Relaxed point defects in SrSnO3 (Pnma)

Each is one defect in a periodic cell, named by the atoms that it adds and removes. Nearby atoms may have rearranged, and its site needn't be the most stable one. Unless it was free, the lattice is the bulk crystal's, which may come from another functional.

One O vacancy (O47Sn16Sr16, charge +2), loosely relaxed in r2SCAN:
79
Lattice="0 0 11.4397 -5.7298 -8.0887 5.7199 5.7298 -8.0887 5.7199" pbc="T T T"
Sn 0.005 -4.044 2.861
O 0.198 -1.97 3.307
O 1.624 -4.332 4.098
O -1.235 -4.301 4.473
Sn -2.851 -8.084 5.723
Sr 0.162 -6.065 5.683
Sn -2.855 -4.036 5.714
Sn 2.86 -4.039 5.712
Sr -0.173 -2.056 5.791
O -2.947 -6.063 6.06
O 2.821 -6.07 6.101
O 1.225 -8.366 6.95
O 1.275 -3.765 6.983
O -4.429 -8.377 7.079
O -1.634 -8.353 7.345
O 4.028 -8.438 7.324
O -1.629 -3.79 7.346
O -0.068 -6.061 8.2
Sr -2.947 -10.197 8.485
Sr 2.627 -10.146 8.53
Sn 5.589 -8.133 8.48
Sr -2.691 -5.981 8.547
Sn 0.002 -12.126 8.591
Sn -0.019 -8.078 8.568
Sr 2.964 -6.026 8.599
Sn -0.002 -4.044 8.579
O 0.098 -2.024 8.929
O 0.023 -10.093 8.968
O 1.61 -12.377 9.838
O 1.6 -7.795 9.83
O 1.596 -4.32 9.842
O -1.418 -7.724 10.125
O -1.261 -12.372 10.185
O 4.6 -7.812 10.224
O -1.254 -4.33 10.197
O 2.937 -10.102 11.045
O -2.84 -10.049 11
Sr 0.148 -14.126 11.382
Sn 2.872 -8.094 11.437
Sr 0.183 -6.054 11.393
Sn 2.856 -4.048 11.435
Sr -0.145 -2.043 11.425
Sr -0.102 -10.164 11.484
Sn -2.771 -8.103 11.592
O -3.056 -6.106 11.784
O 2.845 -6.074 11.794
O -4.515 -8.345 12.595
O 1.269 -11.879 12.702
O 1.237 -8.357 12.666
O 1.251 -3.773 12.693
O -1.586 -11.86 13.023
O -1.591 -8.442 13.13
O 4.121 -8.362 13.053
O -1.618 -3.749 13.06
O -0.114 -6.069 13.897
O 0.041 -14.213 13.972
Sn 0.014 -12.133 14.307
Sr -2.99 -10.174 14.337
Sr 2.72 -10.1 14.264
Sn -5.725 -8.092 14.303
Sn 0.03 -8.083 14.319
Sr 3.031 -6.067 14.33
Sr -2.716 -6.037 14.379
O 0.119 -10.114 14.688
O -4.104 -7.836 15.547
O 1.639 -7.773 15.524
O 1.596 -12.456 15.572
O -1.299 -12.396 15.852
O -1.227 -7.817 15.93
O 4.508 -7.841 15.944
O -2.806 -10.113 16.829
O 2.919 -10.119 16.758
Sn 2.843 -8.094 17.134
Sr 0.036 -14.044 17.226
Sn 2.858 -12.132 17.157
Sr -0.145 -10.105 17.181
O 1.254 -11.852 18.424
O -1.572 -11.915 18.726
O -0.06 -14.157 19.707

One O vacancy (O47Sn16Sr16, charge +1, atomic moments summing to 0.6 μB), loosely relaxed in r2SCAN:
79
Lattice="0 0 11.4397 -5.7298 -8.0887 5.7199 5.7298 -8.0887 5.7199" pbc="T T T"
O 0.156 -2.015 3.292
O 1.619 -4.361 4.103
O -1.241 -4.324 4.479
Sn -2.852 -8.088 5.718
Sr 0.161 -6.075 5.679
Sn -2.86 -4.04 5.717
Sn 2.859 -4.049 5.715
Sr -0.172 -2.043 5.781
O -2.946 -6.066 6.087
O 2.81 -6.072 6.116
O -4.43 -8.384 7.029
O 1.251 -8.381 6.965
O 1.258 -3.76 6.974
O -1.61 -8.377 7.324
O 4.107 -8.392 7.353
O -1.635 -3.781 7.352
O -0.076 -6.064 8.183
Sr -2.969 -10.176 8.502
Sr 2.671 -10.125 8.54
Sn 0.005 -12.127 8.591
Sn -0.006 -8.082 8.57
Sn 5.701 -8.11 8.569
Sr -2.701 -6.014 8.578
Sr 3.007 -6.049 8.613
Sn -0.001 -4.048 8.581
O 0.041 -10.1 8.976
O 0.087 -2.029 8.952
O 1.619 -12.399 9.831
O 1.613 -7.794 9.823
O 1.607 -4.336 9.831
O -1.337 -7.739 10.133
O -1.253 -12.4 10.189
O 4.543 -7.802 10.237
O -1.252 -4.335 10.196
O -2.819 -10.098 11.013
O 2.946 -10.106 11.049
Sr 0.155 -14.139 11.4
Sn 2.864 -8.092 11.443
Sr 0.167 -6.062 11.395
Sn 2.859 -4.049 11.433
Sr -0.147 -10.138 11.482
Sn -2.861 -8.091 11.469
Sr -0.142 -2.028 11.458
O -3.021 -6.07 11.804
O 2.82 -6.071 11.815
O -4.521 -8.354 12.646
O 1.256 -11.855 12.69
O 1.229 -8.367 12.665
O 1.254 -3.768 12.691
O -1.604 -11.854 13.036
O -1.624 -8.394 13.047
O 4.097 -8.365 13.075
O -1.614 -3.745 13.059
O 0.009 -14.172 13.947
O -0.109 -6.069 13.894
Sn 0.006 -12.128 14.302
Sr -3.007 -10.135 14.292
Sr 2.706 -10.104 14.273
Sn 0.002 -8.084 14.295
Sn 5.725 -8.094 14.31
Sr -2.724 -6.056 14.346
Sr 3.03 -6.079 14.334
Sn 0.002 -4.051 14.302
O 0.081 -10.107 14.676
O -4.11 -7.828 15.549
O 1.623 -7.797 15.537
O 1.606 -12.42 15.56
O -1.276 -12.41 15.878
O -1.244 -7.809 15.907
O 4.503 -7.821 15.945
O -2.793 -10.117 16.793
O 2.943 -10.109 16.773
Sr 0.073 -14.077 17.203
Sn 2.863 -12.126 17.16
Sr -0.145 -10.103 17.18
Sn 2.864 -8.091 17.158
O 1.251 -11.836 18.42
O -1.585 -11.892 18.742
O -0.066 -14.155 19.683

One Sr vacancy (O48Sn16Sr15, charge -2), loosely relaxed in r2SCAN:
79
Lattice="0 0 11.4397 -5.7298 -8.0887 5.7199 5.7298 -8.0887 5.7199" pbc="T T T"
O 0.072 -2.028 3.253
O 1.617 -4.358 4.103
O -1.25 -4.335 4.476
Sr 0.164 -6.068 5.681
Sr -0.169 -1.99 5.755
O -2.936 -6.068 6.121
O 2.789 -6.067 6.12
O 1.232 -8.367 6.949
O -4.503 -8.374 6.954
O 1.236 -3.768 6.955
O -1.613 -8.391 7.323
O 4.123 -8.375 7.321
O -1.611 -3.745 7.32
O -0.11 -6.068 8.18
Sr -3.032 -10.098 8.552
Sr 2.732 -10.088 8.557
Sn -0.002 -8.098 8.583
Sr -2.719 -6.066 8.632
Sr 3.065 -6.068 8.649
Sn -0.004 -4.038 8.583
O 0.08 -10.118 8.975
O 0.079 -2.017 8.975
O -4.018 -7.907 9.729
O 1.626 -12.421 9.826
O 1.607 -7.79 9.823
O 1.601 -4.348 9.828
O 4.415 -7.882 10.127
O -1.254 -12.408 10.177
O -1.248 -7.824 10.193
O -1.252 -4.314 10.188
O -2.79 -10.115 11.048
O 2.929 -10.108 11.069
Sr 0.157 -14.157 11.355
Sn -2.861 -12.129 11.437
Sn 2.853 -12.128 11.444
Sn -2.914 -8.067 11.438
Sn 2.884 -8.059 11.444
Sr 0.089 -6.067 11.417
Sn 2.882 -4.076 11.445
Sr -0.179 -10.109 11.473
Sr -0.176 -2.025 11.474
O -2.753 -6.068 11.826
O 2.655 -6.067 11.855
O 1.229 -11.847 12.677
O -4.414 -8.498 12.745
O 1.251 -8.395 12.685
O 1.254 -3.739 12.691
O -1.601 -11.846 13.035
O -1.611 -8.39 13.045
O -1.609 -3.745 13.043
O 4.095 -8.401 13.071
O -0.068 -14.156 13.855
O -0.1 -6.068 13.925
Sn 0.008 -16.148 14.332
Sn 0.008 -12.165 14.331
Sr -2.997 -10.136 14.277
Sr 2.7 -10.128 14.274
Sn -5.718 -8.073 14.256
Sn -0.001 -8.092 14.292
Sr -2.731 -6.07 14.316
Sr 3.07 -6.068 14.316
Sn -0.001 -4.043 14.293
O 0.074 -10.107 14.69
O 1.708 -12.316 15.453
O -4.105 -7.803 15.545
O 1.619 -7.778 15.54
O -1.324 -12.335 15.839
O -1.248 -7.802 15.918
O 4.48 -7.818 15.902
O -2.807 -10.116 16.789
O 2.943 -10.11 16.77
Sn 2.816 -12.157 17.158
Sr -0.171 -10.146 17.192
Sn -2.878 -8.096 17.163
Sn 2.87 -8.095 17.158
O 1.319 -11.724 18.467
O -1.629 -11.821 18.784
O -0.052 -14.156 19.754
Sn 0.012 -12.151 19.977

One Sn vacancy (O48Sn15Sr16, charge -4), loosely relaxed in r2SCAN:
79
Lattice="0 0 11.4397 -5.7298 -8.0887 5.7199 5.7298 -8.0887 5.7199" pbc="T T T"
O -0.062 -2.169 3.107
O 1.603 -4.407 4.104
O -1.292 -4.43 4.44
Sr -0.126 -1.825 5.483
Sn -2.864 -4.043 5.718
Sn 2.865 -4.043 5.718
Sr 0.131 -6.014 5.76
O -2.931 -6.047 6.099
O 2.742 -6.015 6.155
O -4.39 -8.32 6.826
O 1.127 -8.285 6.872
O 1.203 -3.679 6.925
O 4.023 -8.257 7.21
O -1.591 -3.724 7.308
O -1.63 -8.39 7.361
O -0.206 -6.057 8.228
Sr -3.354 -9.883 8.506
Sr 2.968 -9.971 8.585
Sn -0.001 -8.088 8.579
Sr -2.973 -6.211 8.572
Sn -0.005 -4.028 8.58
Sr 3.358 -6.293 8.651
O 0.206 -10.119 8.925
O 0.059 -2.017 9.094
O 1.685 -4.386 9.744
O 1.592 -12.449 9.847
O 1.63 -7.785 9.795
O -4.028 -7.922 9.949
O -1.203 -12.497 10.231
O -1.248 -4.311 10.191
O -1.129 -7.891 10.283
O 4.391 -7.853 10.332
O -2.744 -10.161 11.001
O 2.929 -10.128 11.056
Sr 0.167 -6.022 11.311
Sr -0.132 -10.162 11.394
Sn -2.865 -4.044 11.438
Sn 2.865 -4.044 11.438
Sn -2.806 -8.126 11.473
Sn 2.833 -8.082 11.498
Sr 0.123 -14.348 11.668
Sr -0.25 -1.852 11.74
O -2.878 -6.083 11.832
O 2.678 -6.049 11.907
O 1.205 -3.751 12.599
O 1.292 -11.746 12.717
O -4.479 -8.443 12.708
O 1.206 -8.444 12.676
O -1.67 -3.804 13.043
O -1.603 -11.769 13.052
O -1.629 -8.467 13.105
O 4.045 -8.377 13.16
O -0.124 -6.097 13.806
O 0.065 -14.006 14.046
Sr -3.11 -10.15 14.249
Sn 0.009 -12.063 14.324
Sr 2.749 -10.159 14.281
Sn -0.001 -8.088 14.297
Sn 5.729 -8.088 14.299
Sr -2.748 -6.016 14.315
Sr 3.113 -6.027 14.347
Sn -0.011 -4.113 14.271
O 0.125 -10.079 14.79
O -4.047 -7.798 15.438
O 1.628 -7.709 15.491
O 1.67 -12.372 15.552
O -1.206 -7.733 15.92
O 4.479 -7.734 15.89
O -1.205 -12.425 15.997
O -2.68 -10.128 16.69
O 2.875 -10.094 16.765
Sr 0.248 -14.321 16.858
Sn -2.833 -8.094 17.096
Sn 2.806 -8.05 17.123
Sr -0.17 -10.155 17.284
O 1.247 -11.864 18.405
O -1.686 -11.792 18.852
O -0.057 -14.159 19.503
Sn 0.004 -12.148 20.017

One Sn vacancy (O48Sn15Sr16, charge -3, atomic moments summing to 0.9 μB), loosely relaxed in r2SCAN:
79
Lattice="0 0 11.4397 -5.7298 -8.0887 5.7199 5.7298 -8.0887 5.7199" pbc="T T T"
O -0.069 -2.16 3.1
O 1.601 -4.398 4.105
O -1.29 -4.424 4.442
Sr -0.119 -1.854 5.508
Sn -2.865 -4.043 5.718
Sn 2.865 -4.043 5.717
Sr 0.129 -6.012 5.766
O -2.936 -6.049 6.109
O 2.75 -6.018 6.154
O -4.403 -8.325 6.825
O 1.131 -8.285 6.877
O 1.209 -3.683 6.929
O 4.033 -8.264 7.215
O -1.59 -3.721 7.306
O -1.638 -8.385 7.367
O -0.2 -6.056 8.236
Sr -3.323 -9.916 8.51
Sr 2.928 -9.991 8.569
Sn 0 -8.088 8.578
Sr 3.324 -6.261 8.648
Sr -2.932 -6.189 8.583
Sn -0.005 -4.026 8.58
Sn 0 0.001 8.578
O 0.2 -10.12 8.918
O 0.06 -2.012 9.082
O 1.592 -12.451 9.849
O 1.638 -7.791 9.79
O 1.682 -4.38 9.752
O -4.035 -7.913 9.942
O -1.208 -12.493 10.227
O -1.246 -4.296 10.196
O -1.131 -7.89 10.278
O 4.403 -7.848 10.335
O -2.751 -10.158 11.003
O 2.935 -10.125 11.045
Sr 0.162 -6.019 11.308
Sr -0.132 -10.166 11.389
Sn -2.864 -4.044 11.438
Sn 2.865 -4.044 11.438
Sn -2.801 -8.131 11.47
Sn 2.818 -8.092 11.493
Sr 0.121 -14.321 11.644
Sr -0.254 -1.869 11.713
O -2.875 -6.085 11.819
O 2.692 -6.056 11.889
O 1.209 -3.749 12.614
O 1.29 -11.75 12.714
O -4.472 -8.431 12.706
O 1.206 -8.446 12.678
O -1.665 -3.803 13.047
O -1.602 -11.78 13.051
O -1.63 -8.465 13.105
O 4.057 -8.376 13.135
O -0.123 -6.099 13.805
O 0.07 -14.015 14.055
Sn 0.011 -12.054 14.318
Sr -3.104 -10.153 14.255
Sr 2.754 -10.156 14.282
Sn -0.001 -8.088 14.298
Sr -2.755 -6.02 14.314
Sr 3.104 -6.022 14.34
Sn -0.011 -4.121 14.278
O 0.123 -10.076 14.792
O 1.664 -12.374 15.549
O -4.058 -7.799 15.462
O 1.629 -7.712 15.49
O -1.207 -7.731 15.919
O 4.472 -7.746 15.89
O -1.209 -12.428 15.981
O -2.693 -10.121 16.707
O 2.874 -10.091 16.777
Sr 0.253 -14.306 16.885
Sn -2.82 -8.085 17.103
Sn 2.801 -8.045 17.126
Sr -0.165 -10.156 17.289
O 1.246 -11.88 18.399
O -1.681 -11.797 18.843
O -0.06 -14.164 19.513
Sn 0.004 -12.15 20.017

One interstitial O atom (O49Sn16Sr16, charge -2), loosely relaxed in r2SCAN:
81
Lattice="0 0 11.4397 -5.7298 -8.0887 5.7199 5.7298 -8.0887 5.7199" pbc="T T T"
Sn -0.02 -4.054 2.907
O 0.305 -2.033 3.139
O 1.638 -4.409 4.118
O -1.207 -4.42 4.512
Sn -2.862 -8.083 5.724
Sr 0.063 -6.114 5.714
Sn 2.85 -4.095 5.744
Sr 0.068 -2.02 5.683
Sn 2.851 -8.064 5.759
O -2.775 -6.071 5.912
O 2.774 -6.08 6.227
O 1.189 -8.361 6.975
O -4.501 -8.25 6.964
O 1.258 -3.771 7.007
O 4.115 -8.423 7.348
O -1.642 -8.346 7.357
O -1.605 -3.738 7.356
O -0.12 -6.068 8.246
Sr 2.575 -10.119 8.362
Sr -2.823 -5.973 8.424
Sn -0.037 -12.153 8.611
Sr -2.956 -10.119 8.551
Sn -0.035 -8.086 8.611
Sn 5.716 -8.099 8.624
Sn -0.009 -4.043 8.595
Sn -0.003 -0.018 8.596
Sr 3.036 -6.118 8.762
O -0.064 -10.12 8.949
O 0.086 -2.031 9.034
O 1.609 -12.316 9.829
O 1.611 -7.909 9.829
O -4.085 -7.753 9.837
O 1.615 -4.32 9.826
O 4.533 -7.734 10.228
O -1.264 -4.287 10.218
O -1.222 -12.394 10.273
O -1.218 -7.846 10.268
O 3.631 -10.117 10.453
O -2.926 -10.123 11.058
Sr 0.203 -14.18 11.432
Sn 2.874 -11.835 11.415
Sn 2.878 -8.387 11.413
Sr 0.203 -6.064 11.432
Sn 2.87 -4.066 11.443
Sr -0.306 -10.146 11.488
Sn -2.868 -8.06 11.46
Sn -2.877 -4.087 11.477
O 2.978 -6.078 11.621
Sr -0.144 -2.034 11.56
O -2.945 -6.072 11.942
O 1.935 -10.103 12.154
O -4.452 -8.375 12.734
O 1.232 -3.916 12.687
O 1.323 -12.438 12.768
O 1.362 -7.764 12.804
O -1.593 -8.46 13.039
O -1.617 -11.801 13.059
O 4.154 -8.418 13.058
O -1.616 -3.72 13.067
O -0.216 -14.187 13.982
O -0.244 -6.053 13.98
Sr 2.912 -6.17 14.145
Sn 0.021 -12.156 14.279
Sr -3.016 -10.116 14.314
Sn 0.02 -8.08 14.276
Sr 2.819 -10.105 14.396
Sr -2.709 -6.025 14.481
O 0.208 -10.118 14.595
O -4.118 -7.83 15.549
O 1.602 -12.446 15.603
O 1.592 -7.787 15.614
O -1.217 -12.251 15.912
O -1.226 -7.985 15.906
O 4.457 -7.869 15.931
O -2.864 -10.12 16.862
O 2.859 -10.12 16.9
Sr -0.131 -10.12 17.128
Sr 0.066 -14.128 17.156
O 1.189 -11.885 18.413
O -1.645 -11.895 18.801
O -0.115 -14.171 19.693

One interstitial O atom (O49Sn16Sr16, charge -1, atomic moments summing to 0.9 μB), loosely relaxed in r2SCAN:
81
Lattice="0 0 11.4397 -5.7298 -8.0887 5.7199 5.7298 -8.0887 5.7199" pbc="T T T"
Sn -0.02 -4.047 2.906
O 0.212 -2.031 3.245
O 1.621 -4.378 4.14
O -1.234 -4.48 4.484
Sn -2.868 -8.094 5.741
Sn 2.856 -8.081 5.745
Sr 0.11 -6.118 5.724
Sn 2.866 -4.085 5.745
Sr 0.075 -2.031 5.778
O -2.841 -6.078 6.02
O 2.78 -6.088 6.185
O 1.197 -8.379 6.965
O -4.49 -8.329 6.991
O 1.278 -3.799 7.029
O 4.117 -8.429 7.34
O -1.591 -3.746 7.325
O -1.635 -8.376 7.362
O -0.109 -6.079 8.237
Sr 2.578 -10.12 8.374
Sr -2.784 -6.023 8.528
Sn -0.024 -12.14 8.614
Sr -2.996 -10.119 8.574
Sn -0.025 -8.099 8.614
Sn 5.709 -8.102 8.625
Sn -0.01 -4.057 8.602
Sr 3.023 -6.073 8.696
O -0.008 -10.119 9.008
O 0.072 -2.03 8.995
O 1.635 -12.371 9.81
O 1.637 -7.869 9.807
O -4.107 -7.773 9.856
O 1.596 -4.329 9.859
O -1.24 -12.425 10.245
O -1.238 -7.814 10.248
O 4.499 -7.674 10.208
O -1.282 -4.318 10.193
O 3.631 -10.12 10.509
O -2.892 -10.119 11.091
Sr 0.192 -14.172 11.44
Sn 2.893 -12.034 11.411
Sn 2.893 -8.207 11.411
Sr 0.192 -6.067 11.44
Sn -2.864 -8.065 11.463
Sn -2.875 -4.068 11.465
Sn 2.863 -4.054 11.46
Sr -0.148 -2.03 11.525
Sr -0.243 -10.118 11.562
O 2.891 -6.072 11.736
O 2.133 -10.119 11.894
O -2.952 -6.062 11.903
O 1.243 -12.255 12.718
O -4.454 -8.35 12.746
O 1.242 -7.982 12.716
O 1.244 -3.821 12.715
O 4.136 -8.402 13.048
O -1.629 -11.824 13.075
O -1.631 -8.413 13.077
O -1.61 -3.723 13.057
O -0.164 -14.191 13.951
O -0.163 -6.047 13.951
Sr 2.944 -6.129 14.245
Sn 0.005 -12.167 14.296
Sr -3.025 -10.119 14.307
Sr 2.785 -10.119 14.33
Sn 0.004 -8.071 14.296
Sn 5.72 -8.091 14.321
Sr -2.708 -6.075 14.413
O 0.188 -10.119 14.568
O 1.598 -12.439 15.589
O -4.131 -7.819 15.575
O 1.598 -7.798 15.589
O -1.236 -12.311 15.921
O -1.234 -7.926 15.925
O 4.452 -7.833 15.917
O -2.834 -10.119 16.821
O 2.89 -10.119 16.845
Sr -0.153 -10.121 17.131
Sr 0.109 -14.119 17.163
O 1.199 -11.859 18.408
O -1.631 -11.86 18.799
O -0.112 -14.159 19.676

One interstitial Sr atom (O48Sn16Sr17, charge +2), loosely relaxed in r2SCAN:
81
Lattice="0 0 11.4397 -5.7298 -8.0887 5.7199 5.7298 -8.0887 5.7199" pbc="T T T"
O 0.027 -2.023 3.106
O 1.625 -4.288 4.065
O -1.209 -4.27 4.507
Sn -2.88 -4.109 5.624
Sr 0.086 -6.063 5.708
Sn 2.824 -4.054 5.682
Sr -0.188 -2.023 5.707
Sn 2.832 -8.058 5.774
O 2.713 -6.074 5.949
O -2.857 -6.069 6.098
O 1.155 -8.273 6.885
O 1.178 -3.813 6.889
O -4.469 -8.299 6.965
O -1.633 -8.399 7.315
O 4.087 -8.18 7.393
O -1.713 -3.645 7.38
O -0.203 -6.054 8.204
Sr -3.008 -10.113 8.538
Sr 2.725 -10.112 8.494
Sn -0.026 -8.079 8.548
Sr 3.031 -6.06 8.536
Sn 0.064 -4.086 8.549
Sr -2.775 -6.034 8.603
O 0.11 -10.112 8.877
O 0.298 -2.023 8.97
O 1.64 -12.463 9.719
O 1.642 -7.762 9.717
O -4.101 -7.85 9.782
O 1.636 -4.408 9.813
O -1.255 -12.368 10.183
O -1.252 -7.856 10.185
O 4.523 -7.866 10.228
O -1.203 -4.17 10.242
O 2.776 -10.112 11.043
O -2.833 -10.112 11.087
Sr -0.353 -10.112 11.275
Sn 2.849 -8.027 11.344
Sr 0.124 -14.183 11.404
Sn -2.906 -8.081 11.401
Sr 0.125 -6.041 11.404
O -3.016 -6.062 11.667
Sr 0.05 -2.024 11.667
O 2.872 -6.066 11.817
O 1.053 -12.028 12.47
O 1.052 -8.196 12.469
O -4.553 -8.321 12.608
O 1.264 -3.835 12.689
O -1.72 -11.994 13.056
O 4.017 -8.489 13.1
O -1.723 -8.23 13.059
O -1.641 -3.954 13.11
Sr 1.976 -10.111 13.34
O 0.023 -14.148 14.007
O 0.022 -6.076 14.006
Sr -2.944 -10.113 14.245
Sn 0.007 -16.164 14.306
Sn -0.064 -12.166 14.271
Sn -0.064 -8.058 14.271
Sn -5.666 -8.05 14.269
Sr -2.698 -6.074 14.256
Sr 2.955 -6.102 14.324
Sn 0.007 -4.06 14.307
O -0.2 -10.112 14.423
Sr 3.747 -10.111 15.116
O 1.724 -12.022 15.402
O 1.725 -8.202 15.4
O -4.093 -7.726 15.53
O -1.22 -12.39 15.918
O -1.219 -7.835 15.92
O 4.528 -7.964 15.964
O -2.869 -10.112 16.773
Sr 0.086 -14.16 17.148
Sn -2.855 -12.139 17.145
Sr -0.148 -10.112 17.121
Sn -2.856 -8.084 17.145
Sn 2.832 -12.165 17.214
O 3.006 -10.112 17.295
O 1.157 -11.952 18.327
O -1.631 -11.825 18.753
O -0.203 -14.171 19.643
Sn -0.025 -12.145 19.988

One interstitial Sn atom (O48Sn17Sr16, charge +4), loosely relaxed in r2SCAN:
81
Lattice="0 0 11.4397 -5.7298 -8.0887 5.7199 5.7298 -8.0887 5.7199" pbc="T T T"
O -0.045 -2.022 2.659
O 1.61 -4.125 4.036
O -1.178 -4.259 4.464
Sr 0.567 -2.023 4.843
Sn -2.845 -8.059 5.709
Sn 2.81 -8.046 5.733
Sr 0.055 -6.111 5.684
Sn -2.823 -4.032 5.721
O -2.848 -6.009 6.083
O 2.55 -5.987 6.104
O -4.509 -8.198 6.864
O 1.225 -8.403 6.969
O 0.863 -3.48 6.973
Sn -0.715 -2.021 7.173
O -1.607 -8.297 7.31
O 4.011 -8.19 7.36
O -1.735 -3.747 7.594
O -0.008 -6.109 8.194
Sr -2.875 -10.112 8.36
Sr 2.74 -10.111 8.453
Sn 0.006 -12.107 8.58
Sn 0.006 -8.114 8.58
Sr -2.787 -6.121 8.618
Sr 3.015 -6.125 8.603
Sn -0.003 -4.229 8.797
O -0.064 -10.11 8.93
O -0.112 -2.022 9.095
O 1.663 -12.232 9.842
O -4.117 -8.01 9.752
O 1.665 -7.989 9.84
O 1.702 -4.336 9.776
O -1.247 -12.444 10.182
O 4.552 -7.872 10.185
O -1.246 -7.778 10.185
O -1.259 -4.502 10.319
O -2.77 -10.111 11.037
O 3.569 -10.11 11.343
Sn -2.847 -12.146 11.398
Sr -0.208 -10.11 11.434
Sn -2.847 -8.076 11.398
Sn 2.906 -8.1 11.44
Sn 2.884 -4.073 11.428
Sr 0.218 -14.037 11.464
Sr 0.218 -6.182 11.464
Sr -0.166 -2.022 11.568
O -3.182 -6.146 11.822
O 2.882 -6.123 11.803
O 1.224 -3.934 12.587
O 1.25 -11.776 12.655
O -4.867 -8.651 12.692
O 1.249 -8.443 12.654
O -1.713 -11.872 13.048
O -1.715 -8.349 13.051
O -1.717 -3.943 13.078
O 3.995 -8.384 13.315
O -0.025 -14.096 13.932
O -0.027 -6.125 13.931
Sn -0.031 -16.092 14.169
Sn -0.031 -4.13 14.17
Sn -0.048 -12.115 14.278
Sn -0.048 -8.106 14.278
Sr -2.715 -6.006 14.323
Sr 2.943 -6.011 14.339
Sr -2.983 -10.111 14.355
Sr 2.405 -10.11 14.501
O -0.083 -10.11 14.661
O 1.592 -12.349 15.532
O 1.595 -7.871 15.53
O -4.025 -7.798 15.493
O -1.276 -12.402 15.877
O -1.273 -7.82 15.88
O 4.472 -7.632 16.042
O -2.849 -10.11 16.888
O 2.993 -10.111 16.895
Sr 0.052 -14.108 17.125
Sn 2.811 -12.175 17.173
Sr -0.177 -10.11 17.204
O 1.227 -11.818 18.411
O -1.603 -11.923 18.746
O -0.007 -14.113 19.635
Sn -0.002 -15.992 20.238

One interstitial Sn atom (O48Sn17Sr16, charge +2), loosely relaxed in r2SCAN:
81
Lattice="0 0 11.4397 -5.7298 -8.0887 5.7199 5.7298 -8.0887 5.7199" pbc="T T T"
O 0.02 -2.023 3.155
O 1.619 -4.329 4.083
O -1.189 -4.321 4.49
Sn -2.833 -4.166 5.612
Sr 0.153 -6.09 5.7
Sn 2.829 -4.053 5.693
Sr -0.14 -2.024 5.726
Sn 2.841 -8.045 5.793
O 2.796 -6.056 6.011
O -2.952 -6.088 6.138
O 1.173 -8.253 6.917
O 1.21 -3.819 6.913
O -4.464 -8.348 6.974
O -1.619 -8.4 7.311
O -1.666 -3.717 7.32
O 4.097 -8.217 7.397
O -0.185 -6.058 8.214
Sr -3.025 -10.112 8.511
Sr 2.732 -10.113 8.495
Sr 3.048 -6.029 8.542
Sn 0.056 -4.083 8.549
Sn -5.71 -8.066 8.577
Sn -0.014 -8.076 8.556
Sr -2.752 -6.044 8.627
O 0.128 -10.112 8.872
O 0.26 -2.024 8.933
O 1.661 -12.464 9.733
O 1.663 -7.76 9.73
O -4.109 -7.809 9.8
O 1.617 -4.391 9.827
O -1.257 -12.356 10.176
O -1.254 -7.868 10.179
O 4.543 -7.816 10.212
O -1.228 -4.181 10.228
O -2.896 -10.112 11.052
O 2.77 -10.112 11.105
Sr -0.444 -10.112 11.241
Sn 2.897 -7.97 11.331
Sr 0.107 -14.181 11.39
Sn -2.9 -8.083 11.412
Sr 0.107 -6.042 11.391
Sn -2.89 -4.09 11.513
Sr 0.02 -2.024 11.617
O -2.935 -6.08 11.73
O 2.778 -6.047 11.857
O 1.058 -11.898 12.446
O 1.058 -8.325 12.445
O -4.522 -8.316 12.632
O 1.269 -3.787 12.697
O -1.671 -11.919 13.038
O 4.062 -8.418 13.041
O -1.673 -8.304 13.04
Sn 1.961 -10.11 13.11
O -1.628 -3.916 13.113
O 0.018 -14.126 13.931
O 0.017 -6.097 13.93
Sn -0.039 -12.141 14.305
Sr -2.952 -10.113 14.264
Sn -5.675 -8.053 14.27
Sn -0.04 -8.082 14.306
Sr -2.681 -6.104 14.262
Sr 2.978 -6.091 14.346
Sn 0.02 -4.069 14.298
O -0.202 -10.111 14.564
Sr 3.658 -10.11 15.098
O 1.65 -12.247 15.515
O 1.651 -7.977 15.513
O -4.111 -7.744 15.544
O -1.263 -12.451 15.901
O -1.262 -7.774 15.904
O 4.505 -7.954 15.953
O -2.851 -10.112 16.772
Sr 0.152 -14.133 17.14
Sn -2.859 -12.133 17.15
Sr -0.129 -10.113 17.178
Sn -2.86 -8.091 17.15
O 2.911 -10.112 17.286
O 1.175 -11.971 18.36
O -1.617 -11.825 18.749
O -0.185 -14.166 19.655
Sn -0.014 -12.148 19.996
